Relaxed crystal structures

KPrPdO3 (C2/m), relaxed in PBE:
{"group": "C2/m", "cell": {"a": 13.438, "b": 3.983, "c": 7.611, "beta": 105.18}, "sites": [["K", "4i", 0.1433, 0, 0.0658], ["Pr", "4i", 0.1495, 0, 0.5798], ["Pd", "4i", 0.4935, 0, 0.7261], ["O", "4i", 0.0069, 0, 0.3089], ["O", "4i", 0.3326, 0, 0.6346], ["O", "4i", 0.3486, 0, 0.2192]]}

BaPr2PdO5 (P4/mbm), relaxed in PBE:
{"group": "P4/mbm", "cell": {"a": 6.865, "c": 5.976}, "sites": [["Ba", "2a", 0, 0, 0], ["Pr", "4h", 0.1734, 0.6734, 0.5], ["Pd", "2d", 0, 0.5, 0], ["O", "2b", 0, 0, 0.5], ["O", "8k", 0.3599, 0.8599, 0.2487]]}

Ba2PrBiO6 (P21/c), relaxed in PBE:
{"group": "P2_1/n", "cell": {"a": 6.256, "b": 6.265, "c": 8.831, "beta": 89.65}, "sites": [["Ba", "4e", 0.9925, 0.0231, 0.249], ["Pr", "2b", 0.5, 0, 0], ["Bi", "2c", 0, 0.5, 0], ["O", "4e", 0.076, 0.483, 0.2363], ["O", "4e", 0.7363, 0.2892, 0.0404], ["O", "4e", 0.2074, 0.2334, 0.9582]]}

Pr2O2Te (I4/mmm), relaxed in PBE:
{"group": "I4/mmm", "cell": {"a": 4.11, "c": 13.127}, "sites": [["Pr", "4e", 0, 0, 0.3405], ["O", "4d", 0, 0.5, 0.25], ["Te", "2a", 0, 0, 0]]}

PrZnPO (R-3m), relaxed in PBE:
{"group": "R-3m", "cell": {"a": 4.026, "c": 31.46}, "sites": [["Pr", "6c", 0, 0, 0.3817], ["O", "6c", 0, 0, 0.305], ["P", "6c", 0, 0, 0.1149], ["Zn", "6c", 0, 0, 0.1961]]}

PrTiO2N (Pna21), relaxed in PBE:
{"group": "Pna2_1", "cell": {"a": 5.641, "b": 5.634, "c": 7.823}, "sites": [["Pr", "4a", 0.0327, 0.9901, 0.25], ["Ti", "4a", -0.0095, 0.4811, -0.0014], ["O", "4a", 0.4848, 0.0812, 0.2589], ["O", "4a", 0.2857, 0.7277, 0.0536], ["N", "4a", 0.7292, 0.2725, 0.9659]]}

Pr4SbO4I (Cmmm), relaxed in PBE:
{"group": "Cmmm", "cell": {"a": 5.846, "b": 13.191, "c": 5.849}, "sites": [["Sb", "2a", 0, 0, 0], ["I", "2c", 0.5, 0, 0.5], ["Pr", "4i", 0, 0.3365, 0], ["Pr", "4j", 0, 0.159, 0.5], ["O", "8m", 0.25, 0.25, 0.2552]]}

PrCuOSe (P4/nmm), relaxed in PBE:
{"group": "P4/nmm", "origin": 2, "cell": {"a": 4.053, "c": 8.842}, "sites": [["Pr", "2c", 0.25, 0.25, 0.1386], ["Cu", "2b", 0.75, 0.25, 0.5], ["O", "2a", 0.75, 0.25, 0], ["Se", "2c", 0.25, 0.25, 0.6709]]}
